Relaxed surfaces of LiSi6N4 (P1)

Miller indices refer to the conventional cell with roughly a = 4.9 Å, b = 5.3 Å, c = 22.0 Å, alpha = 86.5°, beta = 86.8°, gamma = 90.0°. A slab's termination, or an adsorbate's site, needn't be the most stable one. Unless it was free, the lattice is the bulk crystal's, which may come from another functional.

A (001) slab (4 Li, 16 N and 24 Si atoms), relaxed in r2SCAN with the first 25 atoms held:
44
Lattice="4.8815 0 0 -0.0672 5.3186 0 0 0 33.8336" pbc="T T F"
Si 0.116 0.513 11.6
Si 2.537 2.236 11.584
N 1.862 0.639 11.898
N 4.284 2.11 11.875
N 1.828 3.298 12.812
N 4.251 4.77 12.835
Si 0.082 3.172 13.11
Si 2.503 4.896 13.127
Li 2.483 2.203 14.636
N 4.596 2.565 14.63
N 2.185 0.156 14.658
Li 0.067 0.52 14.65
Si 0.063 3.132 16.17
Si 2.482 4.893 16.195
N 1.798 3.297 16.483
N 4.226 4.715 16.473
N 4.248 2.024 17.335
N 1.818 0.657 17.395
Si 0.098 0.474 17.681
Si 2.539 2.23 17.672
Si 2.655 3.157 19.83
Si 4.27 4.982 19.817
Si 3.547 1.439 21.128
Si 0.993 4.024 21.178
Si 2.242 0.149 22.505
Si 2.447 4.983 6.728
N 1.789 3.301 7.337
Si 0.14 3.298 7.42
N 4.197 4.724 7.355
N 1.837 0.615 8.244
N 4.224 2.038 8.183
Si 0.122 0.478 8.522
Si 2.482 2.194 8.515
Li 2.466 4.868 9.974
N 2.162 2.818 10.053
N 4.549 5.248 10.07
Li 0.045 3.212 10.189
Si 4.772 2.653 22.691
Si 3.46 4.172 23.922
Si 1.128 1.306 24.141
Si 2.34 2.783 25.39
Si 4.79 5.151 25.595
Si 4.348 1.99 26.236
Si 0.933 3.62 27.102

A (013) slab (12 Li, 48 N and 72 Si atoms), relaxed in r2SCAN with the first 46 atoms held:
132
Lattice="4.8815 0 0 -1.376 26.3227 0 0 0 27.1974" pbc="T T F"
Si 2.944 15.575 11.316
Si 0.038 24.049 11.456
Si 3.602 11.533 11.814
N 0.455 11.886 11.778
Li 1.141 9.739 11.891
Si 2.081 17.628 12.014
N 0.519 6.594 12.108
Li 1.174 4.469 12.208
Si 3.655 6.275 12.168
N 3.254 9.935 12.196
Si 3.397 19.483 12.3
Si 3.671 0.976 12.458
N 0.509 1.316 12.452
N 3.287 4.674 12.505
Si 2.145 21.393 12.631
Si 3.257 23.408 12.925
N 2.883 12.661 12.964
Si 1.652 25.072 12.968
Si 3.569 14.264 13.191
N 2.942 7.391 13.345
Si 1.139 12.529 13.267
Si 3.621 9.007 13.543
N 0.409 14.128 13.502
N 2.939 2.124 13.556
Si 1.195 7.218 13.612
Si 3.636 3.707 13.832
N 0.486 8.829 13.814
Si 1.23 1.957 13.914
N 0.489 3.539 14.143
Si 1.265 17.537 14.209
Si -0.353 19.18 14.261
Si 0.795 21.178 14.546
N 0.774 11.572 14.601
N 2.838 14.836 14.672
Si 1.128 15.232 14.657
N 0.809 6.264 14.942
Li 3.539 11.767 14.909
Si -0.443 23.104 14.863
N 2.908 9.664 15.026
Si 1.161 9.977 14.969
Li 3.573 6.473 15.241
Si 0.863 24.965 15.172
N 2.917 4.333 15.316
Si 1.173 4.664 15.311
Si 2.876 18.524 15.741
Si 1.347 0.676 15.882
Si 0.617 20.189 7.065
N 0.455 8.962 7.386
Li 1.189 7.084 7.492
Si 2.352 13.681 7.511
N 0.509 3.616 7.75
Si 3.766 8.708 7.731
Li 1.254 1.736 7.755
N 3.134 7.197 7.88
Si 2.956 15.927 8.018
N 3.201 1.771 8.136
Si 3.835 3.284 8.127
Si 2.021 18.322 8.093
N 2.866 10.038 8.325
Si 3.518 20.154 8.315
N -0.85 24.336 8.297
Si 1.801 21.814 8.416
Si 2.426 24.108 8.377
Si 1.15 9.709 8.733
Si 3.588 11.627 8.736
N 2.94 4.537 8.873
N 0.408 11.315 9.045
N 1.566 25.45 9.044
Si 1.189 4.315 9.143
Si 3.638 6.146 9.101
Si 3.655 0.711 9.37
N 0.499 5.958 9.363
Si -0.134 25.288 9.471
N 0.513 0.58 9.671
Si 1.422 14.625 9.683
Si -0.338 16.17 9.743
Si 0.847 18.138 10.12
N 1.004 8.734 10.156
Si 1.186 12.31 10.236
N 2.867 11.902 10.297
Si -0.366 20.076 10.406
N 0.9 3.345 10.53
Si 1.212 7.095 10.528
Li 3.303 8.881 10.523
N 2.953 6.723 10.62
Si 0.95 21.966 10.693
N 2.958 1.328 10.882
Si 1.217 1.716 10.858
Li 3.575 3.53 10.894
Li 1.045 12.682 16.239
N 0.391 14.884 16.21
Si 3.542 14.481 16.259
N 0.468 9.555 16.519
Si 1.948 20.608 16.494
Li 0.81 7.381 16.586
Si 3.613 9.174 16.603
N 3.257 12.854 16.606
Si 3.269 22.5 16.736
N 0.439 4.204 16.837
Si 3.612 3.905 16.871
N 3.462 7.529 16.949
Si 2.065 24.433 17.065
Si 4.611 0.088 17.438
N 2.824 15.618 17.429
Si 2.881 1.672 17.48
Si 1.079 15.519 17.715
Si 3.488 17.25 17.67
N 2.89 10.278 17.794
N 2.887 4.987 17.996
Si 1.15 10.097 18.049
Si 3.558 11.924 18.012
N 0.337 17.12 17.975
N 0.426 11.697 18.294
Si 1.227 4.596 18.364
Si 3.621 6.548 18.359
Si 0.949 20.753 18.729
N 0.454 6.177 18.754
Si 1.204 18.386 18.774
Si -0.712 22.43 18.861
Si 1.309 12.973 19.009
N 0.646 14.476 18.969
N 2.782 18.035 18.974
Si 0.839 24.225 19.072
Si 1.331 0.289 19.161
N 0.675 9.01 19.247
Si 1.342 7.511 19.372
N 2.866 12.65 19.388
Li 3.585 14.535 19.367
Li 3.622 9.141 19.648
Si 2.076 2.507 19.659
N 2.914 7.269 19.716
Si 2.181 22.353 20.095

A (01-2) slab (12 Li, 48 N and 72 Si atoms), relaxed in r2SCAN with the first 46 atoms held:
132
Lattice="4.8815 0 0 -1.0398 24.9742 0 0 0 27.6015" pbc="T T F"
Si 3.733 12.136 11.242
Li 1.343 2.872 11.748
N 0.678 6.034 11.719
Si 3.838 6.372 11.695
N 0.688 0.746 11.832
Si 2.056 16.689 11.838
Si 3.823 1.069 11.865
Si -0.017 10.257 11.882
Li 0.269 22.568 11.889
Si 3.213 8.642 11.987
N -0.416 20.422 11.962
Si 2.731 20.776 11.967
N 3.455 2.693 12.062
N 2.381 22.4 12.209
Si 1.266 14.686 12.765
N 3.107 5.324 12.888
N 3.11 0.06 13.134
Si 2.482 12.728 13.088
Si 1.397 5.522 13.232
N 2.012 19.751 13.21
Si 3.804 3.771 13.301
Si 1.363 0.255 13.385
Si 0.268 19.909 13.5
Si 2.749 23.441 13.472
N 0.656 3.967 13.598
Si 2.698 18.173 13.575
N -0.386 23.642 13.726
Si 1.131 10.931 13.784
N -0.463 18.336 13.873
Si 2.35 8.975 14.13
N 0.976 1.32 14.628
N -0.097 20.977 14.748
N 3.085 3.275 14.834
Li 3.741 1.138 14.944
Si 1.341 2.946 14.858
Si 0.374 15 14.896
Si 3.594 13.4 15.009
Si 0.289 22.598 14.976
N 2.037 22.915 15.006
Si 1.534 6.987 15.066
Si 0.257 17.337 15.12
N 1.967 17.732 15.101
Li 2.668 20.809 15.071
Si -0.107 11.543 15.638
Si 3.665 9.581 15.907
Si 3.771 3.817 16.36
Si 2.684 11.212 7.024
Li 1.435 5.235 7.057
Si 2.743 19.017 7.092
N 0.691 3.368 7.237
Li 0.357 24.919 7.228
N 3.378 5.237 7.442
N 0.669 8.996 7.362
N -0.368 23.039 7.352
Si 3.952 9.263 7.509
Si 4.017 3.733 7.582
N 2.306 24.872 7.609
Si 2.948 23.362 7.67
Si 4.068 12.993 7.778
N 3.104 7.917 8.177
Si 2.644 14.941 8.26
Si 2.036 17.198 8.298
N 3.124 2.574 8.462
N 2.055 22.156 8.483
Si 3.822 6.374 8.606
Si 1.407 8.117 8.574
Si 1.369 2.794 8.689
Si 3.824 0.988 8.798
Si 0.318 22.43 8.778
N 0.678 6.534 8.901
Si 2.794 20.592 8.902
N 0.685 1.186 9.051
Si 1.048 13.465 9.127
N -0.389 20.856 9.217
Si 2.371 11.564 9.394
N 1.057 3.86 9.992
Si 0.531 17.516 10.149
N 0.034 23.482 10.108
Si 1.386 5.502 10.173
N 3.128 5.876 10.162
Si 3.623 16.007 10.249
Si 1.387 0.148 10.308
N 3.132 0.499 10.35
Li 3.756 3.697 10.361
Si 1.643 9.512 10.443
Si 0.342 19.887 10.451
N 2.043 20.259 10.455
Li 2.687 23.344 10.477
Si -0.085 14.142 11
Li 1.242 0.325 16.339
N 0.604 3.494 16.366
Si 1.99 14.144 16.505
Li 0.183 20.003 16.469
N -0.412 23.172 16.49
Si 2.723 23.528 16.532
Si 3.135 6.093 16.588
Si -0.07 7.699 16.577
N -0.479 17.842 16.627
Si 2.67 18.231 16.641
N 3.461 0.205 16.715
N 2.364 19.876 16.834
Si 1.166 12.14 17.509
N 3.021 2.849 17.61
Si 2.441 10.188 17.781
N 2.01 22.52 17.81
Si 1.317 3.092 17.911
N 1.948 17.212 17.895
Si 3.725 1.261 18.042
Si 0.265 22.698 18.051
Si 0.205 17.32 18.18
Si 2.678 20.899 18.162
N 0.584 1.545 18.332
Si 2.612 15.614 18.283
N -0.449 21.125 18.396
Si 1.079 8.421 18.529
N -0.543 15.758 18.537
Si 2.298 6.411 18.741
Si 1.474 0.336 19.154
N -0.219 23.81 19.222
Si 0.433 19.939 19.253
Si 0.327 14.534 19.402
N -0.232 18.444 19.36
N 3.038 0.665 19.472
Si 0.945 4.769 19.624
Si 3.89 10.363 19.599
N 1.881 14.992 19.645
N 1.989 20.302 19.599
Li 2.718 23.746 19.601
Si 4.416 6.585 19.705
Si 0.476 12.223 19.785
Li 2.705 18.408 19.761
Si 0.151 8.644 20.74

A (012) slab (12 Li, 48 N and 72 Si atoms), relaxed in r2SCAN with the first 57 atoms held:
132
Lattice="4.8815 0 0 -1.3088 23.7886 0 0 0 28.6305" pbc="T T F"
N 2.908 6.958 11.313
Si 1.161 7.276 11.315
N 0.774 8.912 11.25
Li 3.539 9.046 11.589
Si 3.257 20.852 11.806
N 2.838 12.105 11.927
Si 1.128 12.498 11.986
Si 1.265 14.845 11.975
Si 3.603 0.974 12.07
N 0.442 1.309 12.127
Si 1.652 22.48 12.157
Si -0.353 16.451 12.332
Li 1.107 4.452 12.475
N 3.22 4.599 12.805
Si 3.587 6.235 12.772
N 0.452 6.559 12.772
Si 0.795 18.36 12.983
Li 1.074 9.69 13.144
N 2.872 1.897 13.363
Si 3.535 11.466 13.402
N 0.387 11.82 13.432
N 3.186 9.825 13.48
Si 1.163 1.667 13.684
Si 2.876 15.53 13.664
Si -0.443 20.194 13.653
Si 3.569 3.402 13.929
N 2.875 7.112 14.135
N 0.422 3.178 14.203
Si 0.863 21.964 14.303
Si 1.127 6.892 14.365
Si 3.554 8.663 14.631
N 2.816 12.36 14.742
Si 2.014 17.418 14.732
N 0.419 8.437 14.864
Si 1.072 12.175 15.015
Si 3.502 13.894 15.263
Si 1.279 0.042 15.379
Si 3.329 19.188 15.358
N 2.85 3.741 15.504
N 0.741 5.708 15.495
N 0.341 13.703 15.543
Si 1.106 4.066 15.56
Li 3.506 5.857 15.828
Si 2.078 21.003 16.039
N 0.707 10.986 16.148
N 2.841 9.033 16.21
Si 1.094 9.35 16.212
Li 3.472 11.121 16.487
Si 3.19 22.927 16.703
N 2.77 14.18 16.825
Si 1.061 14.572 16.883
Si 1.198 16.92 16.872
Si 3.536 3.048 16.968
N 0.375 3.383 17.025
Si 2.894 0.766 17.054
Si -0.42 18.525 17.229
Li 1.04 6.527 17.372
Si 1.549 13.146 6.835
N 2.871 10.239 7.079
Si 1.406 10.866 7.403
Si 2.18 19.972 7.393
N -0.814 22.582 7.502
Li 1.229 2.575 7.56
Si -0.077 19.01 7.639
Si 2.473 22.28 7.654
N 0.488 4.404 7.939
Si -0.047 14.492 7.905
N 3.168 2.534 7.962
Si 3.809 4.02 8.245
Li 1.22 7.732 8.251
Si 3.562 9.484 8.423
N 1.603 23.558 8.426
N 0.427 9.898 8.51
Si 0.136 16.749 8.531
N 3.255 7.847 8.612
Si 2.874 13.571 8.794
Si -0.096 23.344 8.798
Si 3.617 1.279 8.992
N 2.921 5.094 9.233
N 0.472 1.101 9.267
Si 1.17 4.83 9.438
Si 0.994 19.951 9.479
Si 3.63 6.661 9.706
Si 1.859 15.465 9.798
N 2.866 10.325 9.878
N 0.486 6.387 9.959
Si 1.126 10.119 10.131
Si 3.497 17.032 10.327
Si 3.545 11.836 10.373
Si 0.08 21.809 10.546
N 2.908 1.612 10.592
Si 1.168 1.992 10.64
N 0.851 3.645 10.635
N 0.387 11.66 10.653
Li 3.529 3.786 10.999
Si 2.219 18.872 11.1
N 3.22 6.638 17.685
Si 3.537 8.289 17.668
N 0.402 8.645 17.674
Li 1.015 11.782 17.949
Si 0.698 20.473 17.884
N 2.821 3.936 18.288
N 3.147 11.867 18.342
Si 3.49 13.502 18.279
N 0.343 13.854 18.3
Si 1.121 3.673 18.591
Si 2.702 17.728 18.597
Si -0.709 22.147 18.673
Si 3.516 5.459 18.888
N 2.834 9.161 19.049
Si 1.937 0.236 19.112
N 0.381 5.188 19.129
Si 1.088 8.97 19.271
Si 2.233 19.834 19.505
Si 3.504 10.728 19.562
N 2.76 14.481 19.603
N 0.38 10.513 19.762
Si 3.647 15.962 19.78
Si 0.999 14.344 19.901
Si 1.27 6.276 20.103
Si 0.87 1.974 20.23
N 0.319 15.864 20.241
N 0.619 7.762 20.347
N 2.832 5.898 20.38
Li 3.549 7.762 20.709
Si 1.274 11.611 20.723
Si 3.432 21.381 20.802
Si 3.265 1.306 20.918
N 0.636 13.098 20.99
N 2.824 11.197 21.05
Si 1.516 22.837 21.089
Li 3.577 13.037 21.379
